Relaxed structures: P6322 BaAl2O4(0001) on Cmcm KCuO2(010)

2 cells of BaAl2O4(0001) on 2 of KCuO2(010), with [11-20] along [001]; the film is strained by +4.3% and −4.2% in the plane and +0.1% along its normal. The learned potential PET-MAD placed the film on the substrate, for up to three pairs of terminations. DFT then relaxed up to 6 Å on each side of the interface, with the rest of the substrate held and the rest of the film rigid, and the same atoms of each slab alone.

The interface (20 Al, 10 Ba, 16 Cu, 16 K and 72 O atoms), relaxed in r2SCAN+rVV10:
134
Lattice="0 5.4063 0 -8.6021 0 0 0 0 57.6" pbc="T T F"
K -6.446 1.352 7.24
K -2.145 1.352 7.24
O -8.596 0.027 8.155
O -4.295 0.027 8.155
O -8.597 2.677 8.156
O -4.296 2.677 8.156
Cu -8.6 4.055 9.336
Cu -4.299 4.055 9.336
Cu -8.6 1.351 9.408
Cu -4.299 1.351 9.408
O -4.303 2.732 10.587
O -0.002 2.732 10.587
O -4.3 5.377 10.588
O 0.001 5.377 10.588
K -6.446 4.053 11.674
K -2.145 4.053 11.674
K -4.301 1.352 12.839
K 0 1.352 12.839
O -6.452 0.025 13.929
O -2.151 0.025 13.929
O -6.452 2.678 13.929
O -2.151 2.678 13.929
Cu -6.452 4.055 15.123
Cu -2.151 4.055 15.123
Cu -6.452 1.352 15.182
Cu -2.151 1.352 15.182
O -6.452 2.729 16.376
O -2.151 2.729 16.376
O -6.452 5.381 16.376
O -2.151 5.381 16.376
K -4.301 4.055 17.466
K 0 4.055 17.466
K -6.452 1.352 18.634
K -2.151 1.352 18.634
O -4.301 0.025 19.724
O 0 0.025 19.724
O -4.301 2.678 19.724
O 0 2.678 19.724
Cu -4.301 4.055 20.918
Cu 0 4.055 20.918
Cu -4.301 1.352 20.977
Cu 0 1.352 20.977
O -4.301 2.729 22.171
O 0 2.729 22.171
O -4.301 5.381 22.171
O 0 5.381 22.171
K -6.452 4.055 23.261
K -2.151 4.055 23.261
K -0.004 1.326 24.424
K -4.306 1.364 24.412
O -2.231 0.002 25.531
O -6.531 2.681 25.529
O -2.063 2.654 25.523
O -6.356 5.403 25.524
Cu -6.53 4.044 26.735
Cu -2.147 4.028 26.72
Cu -6.449 1.338 26.75
Cu -2.222 1.328 26.766
O -6.795 2.679 27.88
O -2.482 5.351 27.881
O -1.951 2.698 28.003
O -6.257 5.4 28.004
K -0.119 0.473 28.686
K -4.42 3.204 28.671
Al -5.911 0.269 29.846
Al -1.613 2.97 29.847
O -4.386 1.032 30.02
O -0.09 3.733 30.037
O -7.12 1.305 30.507
O -1.637 1.371 30.519
O -2.822 4.005 30.512
O -5.937 4.078 30.521
Al -3.012 0.317 30.791
Al -7.309 3.022 30.793
O -3.212 0.381 32.534
O -7.506 3.08 32.535
Ba -0.134 0.325 32.584
Ba -4.437 3.029 32.585
Al -3.159 0.31 34.272
Al -7.46 3.013 34.273
O -6.109 1.994 34.753
O -3.105 1.992 34.779
O -0.307 2.178 34.768
O -7.406 4.695 34.779
O -1.808 4.697 34.753
O -4.609 4.881 34.768
Al -6.06 0.307 35.246
Al -1.759 3.01 35.246
O -6.103 0.329 36.985
Ba -0.384 0.323 36.984
Ba -4.685 3.026 36.984
O -1.802 3.032 36.985
Al -6.061 0.34 38.724
Al -1.76 3.043 38.724
O -4.608 1.171 39.201
O -7.409 1.352 39.201
O -1.811 1.355 39.209
O -0.307 3.874 39.201
O -6.112 4.058 39.209
O -3.108 4.055 39.201
Al -3.157 0.339 39.682
Al -7.458 3.042 39.682
O -3.12 0.328 41.421
Ba -0.229 0.322 41.421
O -7.421 3.031 41.421
Ba -4.53 3.025 41.421
Al -3.158 0.306 43.16
Al -7.459 3.009 43.16
O -6.109 1.994 43.626
O -0.307 2.178 43.642
O -1.808 4.697 43.626
O -4.609 4.881 43.642
O -3.105 1.992 43.653
O -7.406 4.695 43.653
Al -6.06 0.307 44.12
Al -1.759 3.01 44.12
O -6.049 0.342 45.859
Ba -0.45 0.348 45.851
O -1.748 3.046 45.859
Ba -4.751 3.052 45.851
Al -6.145 0.368 47.597
Al -1.844 3.071 47.597
O -7.541 1.391 47.927
O -3.24 4.094 47.927
O -1.947 1.38 48.07
O -6.248 4.083 48.07
O -4.733 1.165 48.243
O -0.432 3.868 48.243
Al -3.239 0.318 48.651
Al -7.54 3.021 48.651
Ba -0.374 0.383 50.121
Ba -4.675 3.087 50.121
O -2.992 0.114 50.355
O -7.293 2.817 50.355

The strained slab of P6322 BaAl2O4(0001) alone (20 Al, 10 Ba and 40 O atoms), relaxed in r2SCAN+rVV10:
70
Lattice="0 5.4063 0 -8.6021 0 0 0 0 33.6" pbc="T T F"
Al -6.072 0.46 6.718
Al -1.771 3.163 6.717
O -7.409 1.476 6.752
O -3.108 4.18 6.752
O -4.61 1.25 6.978
O -1.835 1.513 7.044
O -0.309 3.953 6.978
O -6.136 4.215 7.044
Al -3.143 0.406 7.346
Al -7.444 3.109 7.346
O -3.083 0.226 9.088
Ba -0.213 0.363 9.097
O -7.385 2.929 9.088
Ba -4.515 3.067 9.097
Al -3.131 0.266 10.828
Al -7.433 2.969 10.828
O -6.085 1.953 11.297
O -3.081 1.951 11.323
O -0.283 2.138 11.312
O -7.382 4.654 11.323
O -1.784 4.656 11.297
O -4.584 4.841 11.312
Al -6.036 0.266 11.79
Al -1.735 2.969 11.79
O -6.079 0.288 13.529
Ba -0.36 0.282 13.528
Ba -4.661 2.985 13.528
O -1.778 2.991 13.529
Al -6.037 0.299 15.268
Al -1.736 3.002 15.268
O -4.584 1.13 15.745
O -7.385 1.312 15.745
O -0.283 3.833 15.745
O -3.083 4.015 15.745
O -1.787 1.314 15.753
O -6.088 4.017 15.753
Al -3.133 0.299 16.227
Al -7.434 3.002 16.227
O -3.096 0.287 17.965
Ba -0.205 0.281 17.965
O -7.397 2.991 17.965
Ba -4.506 2.984 17.965
Al -3.134 0.265 19.704
Al -7.435 2.969 19.704
O -6.085 1.953 20.171
O -3.081 1.951 20.197
O -0.283 2.138 20.186
O -7.382 4.654 20.197
O -1.784 4.656 20.171
O -4.584 4.841 20.186
Al -6.036 0.266 20.664
Al -1.735 2.969 20.664
O -6.025 0.302 22.403
Ba -0.426 0.308 22.395
Ba -4.727 3.011 22.395
O -1.724 3.005 22.403
Al -6.121 0.328 24.141
Al -1.82 3.031 24.141
O -7.517 1.351 24.471
O -3.216 4.054 24.471
O -1.923 1.34 24.614
O -6.224 4.043 24.614
O -4.709 1.125 24.787
O -0.408 3.828 24.787
Al -3.215 0.277 25.196
Al -7.516 2.98 25.196
Ba -0.35 0.343 26.665
Ba -4.651 3.046 26.665
O -2.968 0.073 26.899
O -7.269 2.777 26.899

The interface (20 Al, 10 Ba, 16 Cu, 16 K and 72 O atoms), relaxed in r2SCAN+rVV10:
134
Lattice="0 5.4063 0 -8.6021 0 0 0 0 57.6" pbc="T T F"
K -6.446 1.352 6.929
K -2.145 1.352 6.929
O -8.596 0.027 7.844
O -4.295 0.027 7.844
O -8.597 2.677 7.845
O -4.296 2.677 7.845
Cu -8.6 4.055 9.025
Cu -4.299 4.055 9.025
Cu -8.6 1.351 9.097
Cu -4.299 1.351 9.097
O -4.303 2.732 10.277
O -0.002 2.732 10.277
O -4.3 5.377 10.278
O 0.001 5.377 10.278
K -6.446 4.053 11.363
K -2.145 4.053 11.363
K -4.301 1.352 12.528
K 0 1.352 12.528
O -6.452 0.025 13.618
O -2.151 0.025 13.618
O -6.452 2.678 13.618
O -2.151 2.678 13.618
Cu -6.452 4.055 14.812
Cu -2.151 4.055 14.812
Cu -6.452 1.352 14.871
Cu -2.151 1.352 14.871
O -6.452 2.729 16.065
O -2.151 2.729 16.065
O -6.452 5.381 16.065
O -2.151 5.381 16.065
K -4.301 4.055 17.155
K 0 4.055 17.155
K -6.452 1.352 18.324
K -2.151 1.352 18.324
O -4.301 0.025 19.414
O 0 0.025 19.414
O -4.301 2.678 19.414
O 0 2.678 19.414
Cu -4.301 4.055 20.607
Cu 0 4.055 20.607
Cu -4.301 1.352 20.667
Cu 0 1.352 20.667
O -4.301 2.729 21.861
O 0 2.729 21.861
O -4.301 5.381 21.861
O 0 5.381 21.861
K -6.452 4.055 22.951
K -2.151 4.055 22.951
K -4.297 1.34 24.12
K -8.584 1.36 24.104
O -6.493 0.028 25.222
O -2.086 0.013 25.196
O -6.42 2.675 25.223
O -2.166 2.66 25.195
Cu -2.107 1.337 26.444
Cu -2.097 4.038 26.375
Cu -6.46 4.055 26.404
Cu -6.456 1.35 26.474
O -6.349 2.727 27.64
O -2.197 2.709 27.639
O -1.99 5.368 27.609
O -6.544 5.382 27.67
K -4.258 4.325 28.366
K -8.576 3.763 28.52
O -8.534 2.195 30.525
O -4.047 0.071 30.555
Ba -2.485 2.281 30.581
Ba -6.664 0.264 30.721
Al -8.196 2.599 32.187
Al -3.84 5.29 32.276
O -6.613 3.35 32.361
O -2.357 0.737 32.693
O -3.85 3.597 32.781
O -0.814 3.691 32.781
O -5.136 0.894 32.945
O -8.131 0.997 32.965
Al -5.263 2.638 33.221
Al -0.915 5.365 33.265
Ba -2.336 2.66 34.956
O -5.394 2.761 34.965
O -1.032 5.34 34.994
Ba -6.66 5.375 35.049
Al -5.344 2.644 36.722
Al -1.043 5.348 36.722
O -3.995 1.629 37.188
O -0.99 1.627 37.214
O -6.795 1.813 37.203
O -8.296 4.332 37.188
O -5.291 4.33 37.214
O -2.494 4.516 37.203
Al -8.246 2.645 37.681
Al -3.945 5.348 37.681
O -8.289 2.667 39.42
Ba -2.57 2.661 39.42
Ba -6.872 5.364 39.42
O -3.988 5.37 39.42
Al -8.247 2.678 41.159
Al -3.946 5.381 41.159
O -2.493 0.806 41.636
O -8.298 0.99 41.644
O -5.294 0.987 41.636
O -6.794 3.509 41.636
O -3.997 3.693 41.644
O -0.993 3.691 41.636
Al -5.344 2.678 42.118
Al -1.043 5.381 42.118
O -5.306 2.667 43.857
Ba -2.415 2.66 43.856
Ba -6.716 5.363 43.856
O -1.006 5.37 43.857
Al -5.344 2.644 45.595
Al -1.043 5.348 45.595
O -3.995 1.629 46.062
O -0.99 1.627 46.088
O -6.795 1.813 46.077
O -8.296 4.332 46.062
O -5.291 4.33 46.088
O -2.494 4.516 46.077
Al -8.246 2.645 46.555
Al -3.945 5.348 46.555
Ba -6.877 0.019 48.306
O -8.291 2.64 48.294
Ba -2.576 2.722 48.306
O -3.99 5.343 48.294
Al -3.963 0.052 50.039
Al -8.264 2.755 50.039
O -5.284 1.131 50.371
O -0.983 3.834 50.371
O -2.508 0.879 50.469
O -6.809 3.582 50.469
O -8.307 1.096 50.555
O -4.006 3.799 50.555
Al -1.043 0.083 50.687
Al -5.344 2.786 50.687

The strained slab of P6322 BaAl2O4(0001) alone (20 Al, 10 Ba and 40 O atoms), relaxed in r2SCAN+rVV10:
70
Lattice="0 5.4063 0 -8.6021 0 0 0 0 33.6" pbc="T T F"
O -8.378 2.406 6.71
O -4.084 5.1 6.709
Ba -6.742 0.044 6.949
Ba -2.438 2.753 6.95
Al -8.167 2.661 8.412
Al -3.868 5.364 8.409
O -2.385 0.823 8.827
O -6.686 3.529 8.836
O -5.172 1.038 8.928
O -0.871 3.74 8.931
O -8.174 1.041 9.155
O -3.872 3.746 9.157
Al -0.97 0.01 9.454
Al -5.269 2.713 9.454
O -5.359 2.636 11.192
Ba -2.353 2.678 11.209
O -1.062 5.342 11.191
Ba -6.652 5.381 11.206
Al -5.343 2.62 12.933
Al -1.042 5.324 12.933
O -3.994 1.605 13.399
O -0.989 1.603 13.425
O -6.794 1.789 13.414
O -8.295 4.308 13.399
O -5.29 4.306 13.425
O -2.493 4.492 13.414
Al -8.245 2.621 13.892
Al -3.944 5.324 13.892
O -8.288 2.643 15.631
Ba -2.569 2.637 15.63
Ba -6.87 5.34 15.63
O -3.987 5.346 15.631
Al -8.246 2.654 17.37
Al -3.945 5.357 17.37
O -2.492 0.782 17.847
O -5.293 0.963 17.847
O -6.793 3.485 17.847
O -0.992 3.666 17.847
O -8.297 0.966 17.855
O -3.996 3.669 17.855
Al -5.343 2.654 18.328
Al -1.042 5.357 18.328
O -5.306 2.643 20.067
Ba -2.414 2.636 20.067
Ba -6.715 5.339 20.067
O -1.004 5.346 20.067
Al -5.343 2.62 21.806
Al -1.042 5.324 21.806
O -3.994 1.605 22.272
O -0.989 1.603 22.299
O -6.794 1.789 22.288
O -8.295 4.308 22.272
O -5.29 4.306 22.299
O -2.493 4.492 22.288
Al -8.245 2.621 22.766
Al -3.944 5.324 22.766
O -8.29 2.615 24.505
Ba -2.575 2.698 24.517
O -3.989 5.319 24.505
Ba -6.876 5.401 24.517
Al -3.962 0.028 26.249
Al -8.263 2.731 26.249
O -5.283 1.106 26.582
O -0.982 3.81 26.582
O -2.507 0.855 26.68
O -6.808 3.558 26.68
O -8.306 1.072 26.766
O -4.005 3.775 26.766
Al -1.042 0.058 26.898
Al -5.343 2.762 26.898
